Relaxed structures: Fm-3m RbF(100) on R-3m RbTbS2(10-11)

8 cells of RbF(100) on 4 of RbTbS2(10-11), with [01-1] along [01-1-1]; the film is strained by +0.9% and −0.8% in the plane and +0.2% along its normal. The learned potential PET-MAD placed the film on the substrate, for up to three pairs of terminations. DFT then relaxed up to 6 Å on each side of the interface, with the rest of the substrate held and the rest of the film rigid, and the same atoms of each slab alone.

The interface (56 F, 80 Rb, 48 S and 24 Tb atoms), relaxed in r2SCAN+rVV10:
208
Lattice="-2.031 7.6996 0 -14.2168 -7.6996 0 0 0 53.76" pbc="T T F"
Rb -12.21 -2.867 6.638
Rb -6.117 4.832 6.638
S -14.185 -0.587 7.64
S -6.061 -0.587 7.64
S -10.187 -0.642 7.674
S -2.063 -0.642 7.674
Tb -14.23 -7.02 8.736
Tb -8.137 0.679 8.736
Tb -12.176 0.741 8.783
Tb -4.052 0.741 8.783
S -12.203 -5.176 9.458
S -10.137 2.456 9.523
S -6.111 2.524 9.458
S -2.013 2.456 9.523
Rb -10.099 -2.753 10.197
Rb -14.27 -2.737 10.174
Rb -6.146 -2.737 10.174
Rb -4.006 4.947 10.197
S -12.198 -0.24 11.228
S -8.111 -0.237 11.215
S -4.074 -0.24 11.228
S -2.018 7.463 11.215
Tb -12.188 -6.225 12.067
Tb -10.151 1.453 12.079
Tb -6.095 1.474 12.067
Tb -2.027 1.453 12.079
S -14.217 -4.621 12.993
S -10.155 -4.621 12.993
S -8.124 3.079 12.993
S -4.062 3.079 12.993
Rb -12.186 -2.143 13.798
Rb -8.124 -2.143 13.798
Rb -4.062 -2.143 13.798
Rb -2.031 5.557 13.798
S -14.217 0.335 14.603
S -10.155 0.335 14.603
S -6.093 0.335 14.603
S -2.031 0.335 14.603
Tb -14.217 -5.725 15.536
Tb -12.186 1.975 15.536
Tb -8.124 1.975 15.536
Tb -4.062 1.975 15.536
S -12.186 -4.085 16.47
S -8.124 -4.085 16.47
S -6.093 3.614 16.47
S -2.031 3.614 16.47
Rb -14.217 -1.607 17.275
Rb -10.155 -1.607 17.275
Rb -6.093 -1.607 17.275
Rb -4.062 6.093 17.275
S -14.217 -6.829 18.079
S -12.186 0.871 18.079
S -8.124 0.871 18.079
S -4.062 0.871 18.079
Tb -12.186 -5.189 19.013
Tb -10.155 2.51 19.013
Tb -6.093 2.511 19.013
Tb -2.031 2.51 19.013
S -14.217 -3.55 19.947
S -10.155 -3.55 19.947
S -8.124 4.15 19.947
S -4.062 4.15 19.947
Rb -12.186 -1.071 20.751
Rb -8.124 -1.071 20.751
Rb -4.062 -1.071 20.751
Rb -2.031 6.628 20.751
S -12.186 -6.293 21.556
S -10.155 1.407 21.556
S -6.093 1.407 21.556
S -2.031 1.407 21.556
Tb -14.222 -4.671 22.478
Tb -10.156 -4.681 22.467
Tb -8.124 3.024 22.472
Tb -4.063 3.014 22.475
S -12.178 -2.958 23.338
S -8.131 -2.966 23.346
S -6.091 4.735 23.346
S -2.045 4.726 23.346
Rb -14.286 -0.465 24.33
Rb -10.11 -0.486 24.37
Rb -6.136 -0.492 24.394
Rb -1.983 -0.473 24.404
S -8.144 1.991 25.022
S -14.224 -5.679 25.05
S -12.188 1.965 25.063
S -4.054 1.955 25.074
Tb -12.201 -3.94 25.784
Tb -8.127 -3.934 25.8
Tb -6.099 3.719 25.779
Tb -2.033 3.785 25.814
S -10.172 -2.629 26.938
S -14.204 -2.543 26.858
S -4.104 5.097 26.892
S -6.093 -2.682 26.968
Rb -12.182 -0.152 27.692
Rb -4.275 -0.272 27.914
F -5.173 1.583 29.958
Rb -7.667 3.289 30.094
Rb -3.87 4.256 30.143
Rb -14.325 -2.567 30.231
Rb -6.854 -0.688 30.228
F -12.841 -0.094 30.213
Rb -13.312 -6.377 30.259
F -4.252 -1.832 30.274
Rb -10.393 -1.747 30.31
F -9.189 0.832 30.285
F -11.903 -4.049 30.432
Rb -11.487 2.365 30.384
F -1.482 2.772 30.383
F -8.011 -3.096 30.534
F -2.452 6.631 30.508
Rb -2.671 0.408 30.63
Rb -5.291 1.775 33.024
F -7.647 3.213 33.015
F -3.917 4.166 33.047
F -13.291 -6.41 33.068
Rb -11.893 -3.995 33.136
F -14.269 -2.533 33.117
Rb -4.28 -2.068 33.058
F -10.471 -1.59 33.093
F -6.683 -0.605 33.057
Rb -12.892 -0.147 33.051
Rb -9.093 0.832 33.064
F -11.506 2.26 33.124
Rb -1.454 2.8 33.134
Rb -8.034 -3.039 33.185
F -2.871 0.361 33.225
Rb -2.461 6.555 33.175
Rb -13.271 -6.399 35.903
F -11.875 -3.993 35.903
F -8.067 -3.031 35.903
Rb -14.287 -2.549 35.903
F -4.259 -2.068 35.903
Rb -10.479 -1.587 35.903
Rb -6.671 -0.625 35.903
F -12.891 -0.143 35.903
Rb -2.863 0.338 35.903
F -9.083 0.819 35.903
F -5.275 1.782 35.903
Rb -11.494 2.263 35.903
F -1.466 2.744 35.903
Rb -7.686 3.225 35.903
Rb -3.878 4.188 35.903
F -2.482 6.594 35.903
F -13.271 -6.399 38.704
Rb -11.875 -3.993 38.704
Rb -8.067 -3.031 38.704
F -14.287 -2.549 38.704
Rb -4.259 -2.068 38.704
F -10.479 -1.587 38.704
F -6.671 -0.625 38.704
Rb -12.891 -0.143 38.704
F -2.863 0.338 38.704
Rb -9.083 0.819 38.704
Rb -5.275 1.782 38.704
F -11.494 2.263 38.704
Rb -1.466 2.744 38.704
F -7.686 3.225 38.704
F -3.878 4.188 38.704
Rb -2.482 6.594 38.704
Rb -13.271 -6.399 41.505
F -11.875 -3.993 41.505
F -8.067 -3.031 41.505
Rb -14.287 -2.549 41.505
F -4.259 -2.068 41.505
Rb -10.479 -1.587 41.505
Rb -6.671 -0.625 41.505
F -12.891 -0.143 41.505
Rb -2.863 0.338 41.505
F -9.083 0.819 41.505
F -5.275 1.782 41.505
Rb -11.494 2.263 41.505
F -1.466 2.744 41.505
Rb -7.686 3.225 41.505
Rb -3.878 4.188 41.505
F -2.482 6.594 41.505
F -13.273 -6.394 44.333
Rb -11.866 -3.984 44.302
Rb -8.058 -3.022 44.302
F -14.288 -2.544 44.333
Rb -4.25 -2.059 44.302
F -10.48 -1.582 44.333
F -6.672 -0.619 44.333
Rb -12.881 -0.135 44.302
F -2.864 0.343 44.333
Rb -9.073 0.828 44.302
Rb -5.265 1.79 44.302
F -11.496 2.268 44.333
Rb -1.457 2.753 44.302
F -7.688 3.23 44.333
F -3.88 4.193 44.333
Rb -2.473 6.603 44.302
Rb -13.272 -6.398 47.11
F -11.877 -3.993 47.056
F -8.069 -3.031 47.056
Rb -14.287 -2.548 47.11
F -4.261 -2.068 47.056
Rb -10.479 -1.586 47.11
Rb -6.671 -0.623 47.11
F -12.892 -0.143 47.056
Rb -2.863 0.339 47.11
F -9.084 0.819 47.056
F -5.276 1.782 47.056
Rb -11.495 2.264 47.11
F -1.468 2.744 47.056
Rb -7.687 3.226 47.11
Rb -3.879 4.189 47.11
F -2.484 6.594 47.056

The strained slab of Fm-3m RbF(100) alone (56 F and 56 Rb atoms), relaxed in r2SCAN+rVV10:
112
Lattice="-2.031 7.6996 0 -14.2168 -7.6996 0 0 0 30.24" pbc="T T F"
Rb -13.271 -6.403 6.713
Rb -14.287 -2.553 6.713
Rb -10.478 -1.591 6.713
Rb -6.67 -0.628 6.713
Rb -2.862 0.334 6.713
Rb -11.494 2.259 6.713
Rb -7.686 3.222 6.713
Rb -3.878 4.184 6.713
F -11.876 -3.997 6.767
F -8.068 -3.034 6.767
F -4.26 -2.072 6.767
F -12.891 -0.147 6.767
F -9.083 0.816 6.767
F -5.275 1.778 6.767
F -1.467 2.741 6.767
F -2.483 6.59 6.767
F -13.273 -6.402 9.495
Rb -11.874 -3.997 9.526
Rb -8.066 -3.035 9.526
F -14.288 -2.552 9.495
Rb -4.258 -2.072 9.526
F -10.48 -1.59 9.495
F -6.672 -0.628 9.495
Rb -12.89 -0.147 9.526
F -2.864 0.335 9.495
Rb -9.082 0.815 9.526
Rb -5.274 1.777 9.526
F -11.496 2.26 9.495
Rb -1.466 2.74 9.526
F -7.688 3.222 9.495
F -3.88 4.185 9.495
Rb -2.481 6.59 9.526
Rb -13.27 -6.404 12.321
F -11.874 -3.998 12.321
F -8.066 -3.036 12.321
Rb -14.286 -2.555 12.321
F -4.258 -2.074 12.321
Rb -10.477 -1.592 12.321
Rb -6.669 -0.63 12.321
F -12.889 -0.149 12.321
Rb -2.861 0.333 12.321
F -9.081 0.814 12.321
F -5.273 1.776 12.321
Rb -11.493 2.258 12.321
F -1.465 2.739 12.321
Rb -7.685 3.22 12.321
Rb -3.877 4.183 12.321
F -2.481 6.589 12.321
F -13.27 -6.404 15.122
Rb -11.874 -3.998 15.122
Rb -8.066 -3.036 15.122
F -14.286 -2.555 15.122
Rb -4.258 -2.074 15.122
F -10.477 -1.592 15.122
F -6.669 -0.63 15.122
Rb -12.889 -0.149 15.122
F -2.861 0.333 15.122
Rb -9.081 0.814 15.122
Rb -5.273 1.776 15.122
F -11.493 2.258 15.122
Rb -1.465 2.739 15.122
F -7.685 3.22 15.122
F -3.877 4.183 15.122
Rb -2.481 6.589 15.122
Rb -13.27 -6.404 17.923
F -11.874 -3.998 17.923
F -8.066 -3.036 17.923
Rb -14.286 -2.555 17.923
F -4.258 -2.074 17.923
Rb -10.477 -1.592 17.923
Rb -6.669 -0.63 17.923
F -12.889 -0.149 17.923
Rb -2.861 0.333 17.923
F -9.081 0.814 17.923
F -5.273 1.776 17.923
Rb -11.493 2.258 17.923
F -1.465 2.739 17.923
Rb -7.685 3.22 17.923
Rb -3.877 4.183 17.923
F -2.481 6.589 17.923
Rb -11.864 -3.99 20.72
Rb -8.056 -3.027 20.72
Rb -4.248 -2.065 20.72
Rb -12.88 -0.14 20.72
Rb -9.072 0.823 20.72
Rb -5.264 1.785 20.72
Rb -1.455 2.747 20.72
Rb -2.471 6.597 20.72
F -13.271 -6.399 20.751
F -14.287 -2.549 20.751
F -10.479 -1.587 20.751
F -6.671 -0.625 20.751
F -2.863 0.338 20.751
F -11.494 2.263 20.751
F -7.686 3.225 20.751
F -3.878 4.188 20.751
Rb -13.27 -6.404 23.527
F -11.875 -3.998 23.474
F -8.067 -3.036 23.474
Rb -14.286 -2.554 23.527
F -4.259 -2.074 23.474
Rb -10.478 -1.591 23.527
Rb -6.67 -0.629 23.527
F -12.891 -0.149 23.474
Rb -2.862 0.334 23.527
F -9.083 0.814 23.474
F -5.275 1.776 23.474
Rb -11.493 2.259 23.527
F -1.467 2.739 23.474
Rb -7.685 3.221 23.527
Rb -3.877 4.184 23.527
F -2.482 6.589 23.474
